Relaxed structures: F-43m ZnTe(110) on P63/mmc MoTe2(0001)

4 cells of ZnTe(110) on 10 of MoTe2(0001), with [001] along [1-100]; the film is strained by +3.0% and +0.9% in the plane and −1.0% along its normal. The learned potential PET-MAD placed the film on the substrate, for up to three pairs of terminations. DFT then relaxed up to 6 Å on each side of the interface, with the rest of the substrate held and the rest of the film rigid, and the same atoms of each slab alone.

The interface (40 Mo, 116 Te and 36 Zn atoms), relaxed in r2SCAN+rVV10:
192
Lattice="0 6.1415 0 -17.7291 0 0 0 0 60.48" pbc="T T F"
Te -15.961 1.024 7.459
Te -12.415 1.024 7.459
Te -8.87 1.024 7.459
Te -5.324 1.024 7.459
Te -1.778 1.024 7.459
Te -14.188 4.094 7.459
Te -10.642 4.094 7.459
Te -7.097 4.094 7.459
Te -3.551 4.094 7.459
Te -0.005 4.094 7.459
Mo -14.19 2.048 9.248
Mo -10.644 2.048 9.248
Mo -7.099 2.048 9.248
Mo -3.553 2.048 9.248
Mo -0.007 2.048 9.248
Mo -15.963 5.119 9.248
Mo -12.417 5.119 9.248
Mo -8.871 5.119 9.248
Mo -5.326 5.119 9.248
Mo -1.78 5.119 9.248
Te -15.962 1.024 11.042
Te -12.416 1.024 11.042
Te -8.87 1.024 11.042
Te -5.325 1.024 11.042
Te -1.779 1.024 11.042
Te -14.189 4.094 11.042
Te -10.643 4.094 11.042
Te -7.098 4.094 11.042
Te -3.552 4.094 11.042
Te -0.006 4.094 11.042
Te -14.183 2.047 14.52
Te -10.637 2.047 14.52
Te -7.092 2.047 14.52
Te -3.546 2.047 14.52
Te 0 2.047 14.52
Te -15.956 5.118 14.52
Te -12.41 5.118 14.52
Te -8.865 5.118 14.52
Te -5.319 5.118 14.52
Te -1.773 5.118 14.52
Mo -15.956 1.024 16.316
Mo -12.41 1.024 16.316
Mo -8.865 1.024 16.316
Mo -5.319 1.024 16.316
Mo -1.773 1.024 16.316
Mo -14.183 4.094 16.316
Mo -10.637 4.094 16.316
Mo -7.092 4.094 16.316
Mo -3.546 4.094 16.316
Mo 0 4.094 16.316
Te -14.183 2.047 18.111
Te -10.637 2.047 18.111
Te -7.092 2.047 18.111
Te -3.546 2.047 18.111
Te 0 2.047 18.111
Te -15.956 5.118 18.111
Te -12.41 5.118 18.111
Te -8.865 5.118 18.111
Te -5.319 5.118 18.111
Te -1.773 5.118 18.111
Te -15.956 1.024 21.64
Te -12.41 1.024 21.64
Te -8.865 1.024 21.64
Te -5.319 1.024 21.64
Te -1.773 1.024 21.64
Te -14.183 4.094 21.64
Te -10.637 4.094 21.64
Te -7.092 4.094 21.64
Te -3.546 4.094 21.64
Te 0 4.094 21.64
Mo -14.183 2.047 23.435
Mo -10.637 2.047 23.435
Mo -7.092 2.047 23.435
Mo -3.546 2.047 23.435
Mo 0 2.047 23.435
Mo -15.956 5.118 23.435
Mo -12.41 5.118 23.435
Mo -8.865 5.118 23.435
Mo -5.319 5.118 23.435
Mo -1.773 5.118 23.435
Te -15.956 1.024 25.231
Te -12.41 1.024 25.231
Te -8.865 1.024 25.231
Te -5.319 1.024 25.231
Te -1.773 1.024 25.231
Te -14.183 4.094 25.231
Te -10.637 4.094 25.231
Te -7.092 4.094 25.231
Te -3.546 4.094 25.231
Te 0 4.094 25.231
Te -17.724 2.049 28.692
Te -14.177 2.056 28.693
Te -10.632 2.069 28.696
Te -7.087 2.07 28.697
Te -3.542 2.057 28.693
Te -15.951 5.103 28.701
Te -12.406 5.125 28.706
Te -8.859 5.138 28.708
Te -5.312 5.126 28.706
Te -1.767 5.104 28.702
Mo -15.95 1.013 30.473
Mo -12.404 1.04 30.485
Mo -5.315 1.042 30.485
Mo -1.769 1.014 30.474
Mo -8.86 1.056 30.491
Mo -17.723 4.089 30.506
Mo -14.177 4.096 30.503
Mo -10.631 4.107 30.5
Mo -7.087 4.108 30.5
Mo -3.541 4.096 30.503
Te -17.723 2.018 32.261
Te -14.192 2.034 32.273
Te -3.526 2.035 32.275
Te -10.641 2.059 32.293
Te -7.079 2.06 32.293
Te -15.946 5.122 32.294
Te -12.399 5.144 32.282
Te -5.319 5.145 32.282
Te -1.772 5.123 32.294
Te -8.859 5.157 32.274
Te -8.877 3.521 35.746
Te -13.298 3.547 35.757
Te -4.457 3.546 35.756
Te -0.013 3.571 35.765
Zn -11.082 4.743 36.395
Zn -6.673 4.743 36.395
Zn -15.514 4.759 36.376
Zn -2.241 4.759 36.375
Zn -0.012 2.125 37.95
Te -15.525 0.624 38.015
Te -11.093 0.619 38.018
Te -6.661 0.619 38.018
Te -2.229 0.624 38.014
Zn -13.312 2.12 37.955
Zn -8.877 2.115 37.958
Zn -4.441 2.12 37.954
Te -13.309 3.664 40.124
Te -8.877 3.664 40.124
Te -4.444 3.664 40.124
Te -0.012 3.664 40.123
Zn -15.526 5.168 40.14
Zn -11.093 5.166 40.144
Zn -6.659 5.166 40.144
Zn -2.227 5.169 40.14
Te -15.525 0.603 42.258
Te -11.093 0.603 42.258
Te -6.661 0.603 42.258
Te -2.228 0.603 42.258
Zn -13.309 2.103 42.258
Zn -8.876 2.103 42.258
Zn -4.444 2.103 42.258
Zn -0.012 2.103 42.258
Te -13.309 3.674 44.388
Te -8.877 3.674 44.388
Te -4.445 3.674 44.388
Te -0.012 3.674 44.388
Zn -15.525 5.173 44.388
Zn -11.092 5.173 44.388
Zn -6.66 5.173 44.388
Zn -2.228 5.173 44.388
Te -15.525 0.603 46.518
Te -11.093 0.603 46.518
Te -6.661 0.603 46.518
Te -2.228 0.603 46.518
Zn -13.309 2.103 46.518
Zn -8.876 2.103 46.518
Zn -4.444 2.103 46.518
Zn -0.012 2.103 46.518
Zn -15.523 5.163 48.623
Zn -11.091 5.163 48.623
Zn -6.659 5.163 48.623
Zn -2.226 5.163 48.623
Te -13.308 3.662 48.657
Te -8.876 3.662 48.657
Te -4.444 3.662 48.657
Te -0.011 3.662 48.657
Te -15.527 0.608 50.755
Te -11.095 0.608 50.755
Te -6.663 0.608 50.755
Te -2.23 0.608 50.755
Zn -13.31 2.107 50.83
Zn -8.878 2.107 50.83
Zn -4.445 2.107 50.83
Zn -0.013 2.107 50.83
Zn -15.528 4.705 52.355
Zn -11.096 4.705 52.355
Zn -6.664 4.705 52.355
Zn -2.231 4.705 52.355
Te -13.31 3.519 53.052
Te -8.878 3.519 53.052
Te -4.446 3.519 53.052
Te -0.014 3.519 53.052

The strained slab of F-43m ZnTe(110) alone (36 Te and 36 Zn atoms), relaxed in r2SCAN+rVV10:
72
Lattice="0 6.1415 0 -17.7291 0 0 0 0 30.72" pbc="T T F"
Te -13.312 3.52 6.696
Te -8.88 3.521 6.696
Te -4.447 3.521 6.696
Te -0.016 3.52 6.697
Zn -15.53 4.703 7.394
Zn -11.098 4.704 7.393
Zn -6.665 4.704 7.393
Zn -2.233 4.704 7.393
Zn -13.311 2.107 8.919
Zn -8.879 2.107 8.919
Zn -4.447 2.107 8.918
Zn -0.013 2.107 8.919
Te -15.527 0.607 8.995
Te -11.096 0.607 8.995
Te -6.663 0.607 8.995
Te -2.231 0.607 8.994
Te -13.309 3.66 11.092
Te -8.877 3.659 11.091
Te -4.445 3.659 11.091
Te -0.012 3.66 11.091
Zn -15.524 5.16 11.126
Zn -11.092 5.161 11.126
Zn -6.659 5.161 11.125
Zn -2.227 5.161 11.125
Te -15.526 0.602 13.23
Te -11.094 0.602 13.23
Te -6.661 0.602 13.23
Te -2.229 0.602 13.23
Zn -13.309 2.102 13.23
Zn -8.877 2.102 13.23
Zn -4.445 2.102 13.23
Zn -0.013 2.102 13.23
Te -13.31 3.673 15.36
Te -8.878 3.673 15.36
Te -4.445 3.673 15.36
Te -0.013 3.673 15.36
Zn -15.525 5.173 15.36
Zn -11.093 5.173 15.36
Zn -6.661 5.173 15.36
Zn -2.229 5.173 15.36
Te -15.526 0.602 17.49
Te -11.094 0.602 17.49
Te -6.661 0.602 17.49
Te -2.229 0.602 17.49
Zn -13.309 2.102 17.49
Zn -8.877 2.102 17.49
Zn -4.445 2.102 17.49
Zn -0.013 2.102 17.49
Te -13.309 3.661 19.629
Te -8.877 3.661 19.629
Te -4.444 3.661 19.629
Te -0.012 3.661 19.629
Zn -15.524 5.163 19.595
Zn -11.092 5.163 19.595
Zn -6.659 5.163 19.595
Zn -2.227 5.163 19.595
Te -15.528 0.608 21.727
Te -11.096 0.608 21.727
Te -6.663 0.608 21.727
Te -2.231 0.608 21.727
Zn -13.311 2.107 21.802
Zn -8.879 2.107 21.802
Zn -4.446 2.107 21.802
Zn -0.014 2.107 21.802
Zn -15.529 4.705 23.327
Zn -11.097 4.705 23.327
Zn -6.664 4.705 23.327
Zn -2.232 4.705 23.327
Te -13.311 3.518 24.024
Te -8.879 3.518 24.024
Te -4.447 3.518 24.024
Te -0.014 3.518 24.024
